Relaxed surfaces of Sc3SiSe2 (C2/c)

Miller indices refer to the conventional cell with roughly a = 6.7 Å, b = 11.6 Å, c = 6.7 Å, beta = 109.7°. A slab's termination, or an adsorbate's site, needn't be the most stable one. Unless it was free, the lattice is the bulk crystal's, which may come from another functional.

A (131) slab with Sc6Se8 beyond the crystal's formula (Sc24Se20Si6), relaxed in r2SCAN:
50
Lattice="8.6283 0 0 3.4314 10.4335 0 0 0 26.0149" pbc="T T F"
Se 1.943 0.741 7.382
Se 3.302 6.278 7.386
Se 10.287 9.75 7.413
Se 6.92 7.679 7.451
Sc 4.305 8.73 7.718
Sc 7.656 10.108 7.739
Sc 9.585 7.255 7.773
Sc 3.407 6.202 10.121
Sc 1.688 0.876 10.154
Se 7.738 1.871 10.185
Se 2.604 3.527 10.187
Sc 10.403 9.559 10.217
Se 4.361 0.081 10.3
Se 6.048 5.206 10.254
Si 9.461 6.993 10.32
Sc 6.884 7.794 10.284
Si 4.336 8.737 10.283
Sc 8.67 4.462 10.483
Sc 5.193 2.709 10.6
Si 1.698 0.906 12.863
Sc 4.333 8.787 12.94
Se 10.308 9.601 12.934
Sc 7.768 1.772 13.007
Sc 2.648 3.409 12.963
Se 3.452 6.12 12.966
Sc 9.484 6.989 13.007
Se 6.888 7.858 13.048
Sc 4.261 0.135 13.052
Se 8.66 4.376 13.081
Sc 6.007 5.19 13.074
Si 5.21 2.638 13.151
Sc 1.716 0.835 15.415
Sc 10.298 9.516 15.532
Se 2.548 3.463 15.715
Si 6.004 5.241 15.732
Sc 3.456 6.184 15.731
Si 9.507 6.984 15.695
Se 4.305 0.017 15.828
Se 7.799 1.674 15.829
Sc 8.565 4.419 15.798
Se 4.292 8.772 15.761
Sc 5.221 2.668 15.861
Sc 6.933 7.776 15.894
Sc 9.383 6.723 18.242
Sc 2.684 3.87 18.276
Sc 6.035 5.248 18.297
Se 4.966 2.803 18.633
Se 8.681 4.227 18.602
Se 3.42 6.298 18.564
Se 7.038 7.699 18.629

A (131) slab with Sc6Se8 beyond the crystal's formula (Sc54Se40Si16), relaxed in r2SCAN:
110
Lattice="8.6283 0 0 -1.7656 20.867 0 0 0 26.0149" pbc="T T F"
Se 3.491 6.112 7.443
Se 6.854 7.671 7.395
Se 1.657 9.516 7.372
Se 5.404 11.152 7.401
Se 6.701 16.766 7.374
Se 1.77 18.431 7.427
Se 1.714 0.92 7.476
Si 5.147 2.652 7.525
Si 0.031 4.374 7.464
Se 5.178 20.215 7.453
Sc 4.324 0.189 7.746
Sc 7.732 1.935 7.747
Sc 2.591 3.517 7.703
Sc 6.085 5.096 7.724
Sc 0.871 6.879 7.743
Sc 4.292 8.747 7.722
Sc 7.698 10.037 7.705
Sc 4.352 17.787 7.772
Sc -0.85 19.161 7.762
Se 2.546 12.291 10.111
Se 6.028 13.965 10.146
Sc 6.832 16.637 10.108
Sc 0.035 4.477 10.218
Sc 1.786 9.528 10.19
Se -0.813 10.516 10.249
Sc 5.126 11.319 10.193
Se 0.854 15.667 10.194
Sc 1.687 18.268 10.243
Sc 1.711 0.827 10.327
Sc 5.181 2.651 10.348
Se 2.59 3.52 10.332
Sc 3.385 6.245 10.285
Si 0.836 7.016 10.33
Sc 6.906 7.844 10.292
Si 4.34 8.745 10.27
Si 4.255 17.43 10.307
Si -0.86 19.154 10.32
Sc 5.208 19.952 10.297
Se 4.353 0.04 10.357
Se 7.777 1.792 10.368
Se 6.005 5.252 10.361
Sc 3.466 14.899 10.433
Sc 0 13.157 10.515
Sc 4.322 8.817 12.915
Si 5.133 11.348 12.932
Sc 2.576 12.205 12.918
Sc 6.079 13.84 12.926
Si 1.7 0.899 12.97
Sc 2.649 3.402 13.04
Se 0.028 4.368 13.025
Se 3.453 6.12 13.004
Sc 0.856 6.989 13.007
Se 6.887 7.857 13.011
Se 1.683 9.61 12.99
Sc 7.691 10.576 12.975
Si 0.012 13.079 13.045
Se 3.46 14.819 13.022
Sc 0.799 15.628 13.033
Se 6.879 16.557 12.969
Sc 4.287 17.422 13.007
Se 1.695 18.288 13.046
Sc -0.853 19.217 12.982
Se 5.115 20.026 12.993
Sc 4.261 0.138 13.089
Sc 7.764 1.773 13.097
Si 5.207 2.629 13.083
Sc 6.018 5.161 13.1
Sc 1.712 0.821 15.5
Se 2.563 12.185 15.647
Sc 5.109 19.946 15.581
Si 6 5.233 15.745
Sc 3.434 6.134 15.723
Si 0.876 6.962 15.685
Sc 6.955 7.733 15.73
Se 4.335 8.725 15.654
Se -0.878 10.457 15.683
Sc 5.159 11.327 15.666
Sc 0.001 13.15 15.688
Se 5.987 13.938 15.658
Sc 3.366 14.892 15.718
Si 0.806 15.691 15.695
Si 4.32 17.415 15.708
Sc 5.214 2.659 15.822
Se 2.525 3.462 15.766
Sc -0.074 4.449 15.825
Sc 1.677 9.5 15.797
Sc 6.888 16.576 15.771
Se -0.908 19.178 15.821
Se 4.312 0.013 15.869
Se 7.794 1.686 15.903
Sc 1.743 18.208 15.907
Sc 4.222 17.058 18.243
Sc 2.642 3.94 18.31
Sc 6.048 5.23 18.292
Sc 0.84 7.099 18.272
Sc 4.255 8.882 18.291
Sc -0.879 10.461 18.312
Sc 2.608 12.043 18.268
Sc 6.016 13.788 18.268
Sc 0.796 15.683 18.252
Si 5.193 11.326 18.49
Se -0.002 13.057 18.539
Se 4.936 2.826 18.614
Se 0.055 4.461 18.643
Se 3.486 6.307 18.62
Se 6.849 7.866 18.572
Si 1.681 9.604 18.551
Se 3.396 14.629 18.562
Se 6.805 16.414 18.588
Se 1.873 18.079 18.641

A (131) slab with Sc4Se6 beyond the crystal's formula (Sc52Se38Si16), relaxed in r2SCAN:
106
Lattice="8.6283 0 0 -1.7656 20.867 0 0 0 28.6222" pbc="T T F"
Se 4.31 0.013 7.355
Se 8.108 1.835 7.383
Se -1.258 19.063 7.353
Sc 1.713 0.443 7.625
Sc 5.141 20.45 7.625
Sc 4.309 0 10.069
Sc 7.843 1.736 10.111
Se 3.448 6.087 10.106
Se 6.881 7.806 10.134
Si 1.686 9.574 10.128
Si 5.165 11.269 10.077
Se 0.002 13.027 10.083
Se 3.414 14.788 10.068
Se 6.839 16.446 10.099
Se 1.685 18.178 10.129
Sc -0.983 19.133 10.091
Si 1.757 0.852 10.199
Se 5.194 2.673 10.164
Se 0.02 4.433 10.161
Si 5.095 20.008 10.198
Sc 7.739 10.427 10.349
Sc 0.893 7.093 10.39
Sc 4.246 8.786 10.363
Sc 2.626 12.074 10.358
Sc 5.977 13.794 10.418
Sc 0.826 15.613 10.448
Sc 4.287 17.449 10.371
Sc 2.582 3.441 10.456
Sc 6.05 5.22 10.491
Sc 5.176 11.364 12.826
Sc 1.752 0.929 12.895
Se 7.737 1.736 12.925
Sc 3.502 5.962 12.938
Sc 1.709 9.56 12.923
Sc -0.093 13.128 12.909
Sc 3.418 14.754 12.901
Sc 6.923 16.382 12.891
Sc 1.644 18.166 12.934
Se -0.91 19.109 12.869
Sc 5.131 20.005 12.916
Se 2.539 20.853 12.892
Sc 5.123 2.705 12.961
Si 2.553 3.467 13.029
Sc -0.008 4.326 12.978
Si 6.065 5.202 13.034
Se 0.888 6.942 12.997
Sc 6.867 7.74 12.985
Se 4.301 8.676 12.986
Se 7.74 10.415 12.981
Se 2.528 12.16 13.011
Si 5.975 13.896 13.007
Si 0.855 15.621 12.987
Se 4.308 17.374 12.961
Si 6.856 7.805 15.636
Si 1.736 9.53 15.615
Se 5.183 11.265 15.611
Se -0.029 13.011 15.642
Se 3.41 14.75 15.636
Sc 0.844 15.685 15.637
Se 6.823 16.484 15.625
Si 1.647 18.223 15.588
Sc -0.909 19.1 15.644
Si 5.158 19.959 15.593
Se 1.739 0.822 15.697
Sc 7.725 1.63 15.727
Se 5.172 2.573 15.73
Sc 2.58 3.42 15.706
Sc 6.068 5.26 15.688
Se 3.403 6.051 15.662
Sc 0.789 7.043 15.731
Sc 4.293 8.671 15.721
Sc -0.824 10.297 15.713
Sc 6.002 13.866 15.699
Sc 4.209 17.464 15.684
Sc 2.588 20.721 15.662
Se -0.007 4.317 15.754
Sc 2.535 12.061 15.796
Sc 1.661 18.206 18.131
Sc 6.885 7.813 18.174
Sc 1.734 9.631 18.204
Sc 6.818 16.332 18.232
Sc 5.129 19.985 18.166
Sc 3.424 5.977 18.252
Sc 5.085 11.352 18.265
Sc -0.028 12.999 18.273
Sc 3.465 14.64 18.259
Si 7.72 1.707 18.423
Si 2.617 3.417 18.425
Sc 1.634 0.823 18.512
Sc 0.066 4.292 18.532
Se 6.026 5.248 18.493
Se 0.872 6.98 18.523
Se 7.709 10.399 18.54
Si 2.546 12.157 18.545
Si 6.025 13.851 18.494
Se 0.83 15.62 18.488
Se 4.263 17.338 18.516
Se -0.937 18.993 18.462
Se 2.517 20.753 18.458
Sc 5.168 2.558 18.553
Se 4.297 8.638 18.555
Sc 7.764 2.116 20.997
Sc 2.57 2.975 20.997
Se 1.369 0.724 21.239
Se 5.167 2.545 21.267
Se 0.341 4.363 21.269

A (131) slab with Se2 beyond the crystal's formula (Sc48Se34Si16), relaxed in r2SCAN:
98
Lattice="10.9833 0 0 -5.3913 16.3929 0 0 0 28.5486" pbc="T T F"
Se 2.356 11.418 8.29
Se 1.371 1.375 10.041
Se -1.295 9.579 10.021
Se 6.923 12.316 10.013
Se 4.206 15.014 10.046
Si 6.859 1.404 10.056
Se -1.305 4.12 10.062
Si 4.16 4.117 10.096
Se 1.411 6.837 10.078
Se 6.955 6.802 10.052
Si 4.27 9.452 10.108
Si 1.33 12.437 10.117
Se -1.325 15.055 10.083
Sc 1.588 9.655 10.198
Sc 4.105 12.158 10.207
Sc 4.196 1.452 10.33
Sc 1.543 4.102 10.338
Sc 6.833 4.051 10.333
Sc 4.189 6.814 10.322
Sc 1.446 15.162 10.33
Sc 9.52 1.382 10.402
Sc -1.316 6.831 10.424
Sc 6.883 9.551 10.383
Sc -1.311 12.327 10.37
Sc -4.049 15.04 10.426
Sc 6.959 1.376 12.818
Sc 4.27 9.561 12.771
Sc 1.488 12.263 12.85
Sc 1.289 1.277 12.875
Se 1.403 4.061 12.947
Sc 4.147 4.094 12.887
Sc 9.633 4.099 12.892
Sc 1.342 6.826 12.929
Sc 7.008 6.931 12.878
Sc -1.399 9.475 12.855
Se 1.432 9.546 12.882
Sc -4.035 12.298 12.859
Se 4.203 12.327 12.918
Sc -1.368 15.027 12.929
Se 1.462 15.026 12.947
Sc 4.3 15.122 12.872
Se 4.125 1.362 12.952
Si 9.609 1.407 12.991
Se 6.886 4.136 12.991
Si -1.317 6.804 12.965
Se 4.165 6.826 12.951
Si 6.932 9.6 12.973
Se -1.274 12.263 12.951
Si -4.027 15 12.964
Se 6.847 1.332 15.63
Se 1.341 1.395 15.597
Si 4.118 4.058 15.576
Sc -1.275 6.832 15.619
Se 6.885 6.833 15.598
Si 1.383 6.855 15.583
Se 4.164 9.523 15.558
Se -1.336 9.597 15.602
Si 1.441 12.252 15.557
Se 6.925 12.297 15.596
Sc -3.956 15.024 15.62
Se 4.197 15.026 15.601
Si -1.297 15.051 15.584
Sc 4.102 1.361 15.69
Sc 9.562 1.396 15.699
Se 9.619 4.113 15.667
Sc 1.466 4.183 15.694
Sc 4.042 6.727 15.67
Sc 1.417 9.559 15.657
Sc 6.904 9.565 15.662
Sc 4.091 12.282 15.731
Sc -1.222 12.382 15.674
Sc 1.359 14.929 15.677
Sc 6.78 4.097 15.777
Sc 1.383 6.827 18.125
Sc 1.53 12.276 18.147
Sc -1.276 15.012 18.123
Sc 1.378 1.332 18.179
Sc 4.167 4.107 18.166
Sc 6.861 6.845 18.227
Sc -1.476 9.556 18.21
Sc 4.218 9.608 18.216
Sc 6.854 12.207 18.218
Sc 4.213 14.89 18.218
Sc 6.945 1.501 18.341
Si 9.72 1.221 18.432
Sc 9.462 4.003 18.351
Si 6.78 4.206 18.441
Se 4.127 1.342 18.535
Se 1.362 4.08 18.527
Se -1.344 6.822 18.47
Se 4.095 6.857 18.497
Se 1.372 9.539 18.487
Si 6.89 9.542 18.453
Se -1.304 12.284 18.508
Si 4.191 12.255 18.493
Se -4 14.996 18.465
Se 1.453 15.038 18.503
Se 8.694 2.24 20.259

A (131) slab with Sc4Se6 beyond the crystal's formula (Sc22Se18Si6), relaxed in r2SCAN:
46
Lattice="8.6283 0 0 3.4314 10.4335 0 0 0 25.8901" pbc="T T F"
Se 8.108 1.772 7.342
Se 3.947 8.574 7.396
Se 7.747 10.386 7.369
Sc 1.717 0.39 7.621
Sc 10.342 9.956 7.644
Sc 7.844 1.725 10.06
Se 5.191 2.657 10.115
Se 8.639 4.42 10.113
Sc 4.218 8.699 10.135
Sc 7.743 10.425 10.082
Si 1.758 0.838 10.192
Se 3.413 6.041 10.156
Se 6.889 7.765 10.195
Si 10.297 9.572 10.232
Sc 2.574 3.425 10.37
Sc 6.037 5.208 10.422
Sc 9.493 7.027 10.439
Se 7.73 1.726 12.834
Sc 1.762 0.91 12.882
Sc 5.111 2.691 12.918
Si 2.546 3.465 12.93
Sc 8.617 4.331 12.945
Se 4.293 8.676 12.948
Sc 10.333 9.547 12.945
Se 7.744 10.419 12.942
Si 6.059 5.196 12.96
Sc 3.494 5.97 12.972
Sc 6.844 7.752 13.008
Se 9.504 6.935 13.056
Sc 7.74 1.635 15.451
Sc 2.569 3.454 15.468
Sc 6.031 5.237 15.52
Se 1.716 0.896 15.695
Se 5.192 2.62 15.734
Si 6.847 7.824 15.698
Si 10.368 9.523 15.658
Se 8.595 4.241 15.777
Se 3.415 6.005 15.775
Sc 9.39 6.936 15.83
Sc 4.294 8.67 15.808
Sc 7.818 10.396 15.755
Sc 10.323 9.139 18.246
Sc 6.889 8.271 18.269
Se 4.658 0.088 18.494
Se 9.126 6.89 18.548
Se 4.29 8.709 18.521

A (131) slab with Sc4Se4 beyond the crystal's formula (Sc46Se32Si14), relaxed in r2SCAN:
92
Lattice="10.9833 0 0 -5.3913 16.3929 0 0 0 23.2827" pbc="T T F"
Se 9.731 1.298 7.388
Si 4.119 1.38 7.371
Se 6.87 4.118 7.44
Se 4.139 6.76 7.389
Se 6.955 9.546 7.433
Si 1.466 9.637 7.42
Se 4.281 12.309 7.395
Se 1.532 15.034 7.411
Se -1.261 6.919 7.459
Si -1.24 12.332 7.465
Se -3.971 14.983 7.475
Sc 1.483 1.242 7.709
Sc 6.866 1.397 7.723
Sc 4.252 4.001 7.743
Sc 1.407 7.088 7.688
Sc 4.133 9.577 7.73
Sc -1.218 9.656 7.702
Sc -3.861 12.262 7.727
Sc 1.434 12.286 7.707
Sc -1.213 15.036 7.683
Sc 6.984 6.799 7.777
Sc 4.255 15.028 7.784
Sc 4.271 1.377 10.15
Sc 9.587 1.316 10.169
Se -1.254 4.069 10.204
Sc 6.984 4.094 10.205
Sc 4.292 6.914 10.232
Sc 1.557 9.59 10.171
Sc 4.239 12.303 10.229
Sc 1.595 15.134 10.237
Se 1.437 1.369 10.309
Si 6.928 1.403 10.315
Sc -1.36 6.794 10.262
Se 1.459 6.829 10.296
Si 6.959 6.799 10.329
Sc 6.888 9.464 10.291
Se -1.276 9.561 10.333
Si 4.22 9.598 10.31
Se -3.99 12.255 10.339
Sc -1.249 12.297 10.265
Sc -4.062 15.023 10.31
Se -1.237 15.034 10.312
Si 4.262 15.009 10.327
Sc 1.431 4.092 10.37
Se 4.181 4.133 10.36
Se 1.488 12.347 10.358
Se 4.171 1.325 12.925
Se 9.649 1.417 12.943
Se 6.935 4.111 12.949
Se 1.478 9.539 12.923
Sc 4.228 9.58 12.913
Sc 6.908 1.374 13.017
Si 1.439 4.074 12.972
Sc -1.229 4.208 12.991
Se 4.2 6.843 12.987
Si -1.3 6.872 12.954
Sc 7.019 6.878 13.02
Si -1.269 12.268 12.968
Se 4.222 12.302 12.973
Sc -1.327 14.93 13.046
Se 1.505 15.03 12.971
Sc 4.329 15.042 12.973
Si -3.994 15.055 12.955
Sc 1.42 1.368 13.054
Sc 4.101 4.081 13.112
Sc 1.367 6.757 13.051
Sc -1.325 9.578 13.078
Se 6.913 9.602 13.078
Sc 1.388 12.294 13.133
Sc -3.928 12.356 13.114
Sc -1.326 6.873 15.505
Sc 1.407 9.671 15.54
Sc -3.987 15.037 15.499
Sc 4.225 1.386 15.576
Sc 9.519 1.409 15.556
Sc 6.877 4.016 15.581
Sc 1.526 4.094 15.553
Sc 4.252 6.584 15.595
Sc -1.207 12.274 15.56
Sc 4.176 12.43 15.574
Sc 1.48 15.028 15.599
Si 6.899 1.339 15.818
Se -1.296 4.126 15.85
Se 6.92 6.753 15.824
Se -1.211 9.554 15.843
Se 4.239 15.082 15.808
Se 1.378 1.363 15.887
Si 4.193 4.035 15.863
Se 1.519 6.911 15.894
Si 1.54 12.292 15.912
Se 6.911 12.373 15.895
Se -1.264 15.031 15.872

A (131) slab with Sc6Se4 beyond the crystal's formula (Sc48Se32Si14), relaxed in r2SCAN:
94
Lattice="10.9833 0 0 -5.3913 16.3929 0 0 0 23.2827" pbc="T T F"
Si 4.169 1.353 7.384
Se 9.668 1.36 7.397
Si 1.468 4.085 7.431
Se 6.982 4.14 7.367
Se -1.22 6.902 7.41
Se 4.187 6.875 7.38
Se 6.982 9.572 7.429
Si -1.208 12.29 7.428
Se 4.204 12.255 7.377
Se -4 15.008 7.427
Se 1.531 15.014 7.429
Sc 1.51 1.407 7.676
Sc 6.832 1.389 7.743
Sc 4.157 4.014 7.675
Sc -1.165 4.1 7.693
Sc 1.484 6.657 7.709
Sc -3.868 12.305 7.717
Sc -1.243 15.043 7.67
Sc 6.971 6.84 7.797
Sc 4.277 9.574 7.838
Sc -1.303 9.676 7.76
Sc 1.411 12.35 7.764
Sc 4.259 15.015 7.796
Sc 4.266 1.372 10.138
Sc 9.577 1.275 10.23
Sc 1.449 4.094 10.24
Sc 6.943 4.119 10.212
Sc 4.305 6.937 10.24
Sc 1.601 9.585 10.243
Sc 4.245 12.288 10.248
Se 1.43 1.356 10.297
Si 6.92 1.415 10.329
Se -1.288 4.066 10.287
Se 4.187 4.137 10.319
Sc -1.363 6.837 10.297
Se 1.462 6.842 10.308
Si 6.964 6.808 10.332
Sc 6.896 9.477 10.272
Se -1.242 9.565 10.342
Se -3.984 12.266 10.32
Sc -1.252 12.297 10.263
Sc -4.059 15.018 10.294
Se -1.238 15.032 10.297
Si 4.265 14.998 10.333
Sc 1.603 15.131 10.261
Si 4.229 9.603 10.373
Se 1.487 12.336 10.381
Se 4.172 1.336 12.902
Si 1.43 4.068 12.91
Se 6.901 4.107 12.941
Si -3.997 15.066 12.95
Sc 1.414 1.383 13.035
Sc 6.911 1.375 13.02
Se 9.643 1.406 12.963
Sc 4.058 4.087 13.04
Sc -1.238 4.194 13.011
Sc 1.354 6.734 13.043
Se 4.197 6.829 12.975
Sc 7.022 6.834 12.986
Si -1.305 6.864 12.95
Se 1.472 9.534 12.964
Sc 4.21 9.578 13.042
Se 6.947 9.606 12.996
Si -1.262 12.257 12.954
Se 4.229 12.316 12.986
Sc -1.335 14.934 13.022
Se 1.505 15.033 12.986
Sc 4.327 15.047 12.988
Sc -1.284 9.553 13.07
Sc 1.393 12.3 13.145
Sc -3.918 12.397 13.053
Sc 1.382 4.098 15.445
Sc 4.248 1.322 15.519
Sc 6.962 3.996 15.522
Sc -1.312 6.831 15.486
Sc -1.173 12.283 15.54
Sc -3.992 15.049 15.487
Sc 9.527 1.367 15.566
Sc 4.175 7.014 15.574
Sc 6.824 9.571 15.59
Sc 1.502 9.658 15.608
Sc 4.149 12.265 15.607
Sc 1.51 15.021 15.612
Se 1.455 1.417 15.906
Si 6.867 1.381 15.855
Se -1.323 4.099 15.854
Se 1.472 6.796 15.902
Se 6.879 6.769 15.873
Se -1.323 9.531 15.916
Si 4.191 9.587 15.852
Se -4.009 12.312 15.885
Si 1.49 12.319 15.898
Se -1.264 15.05 15.853
Se 4.267 15.057 15.856
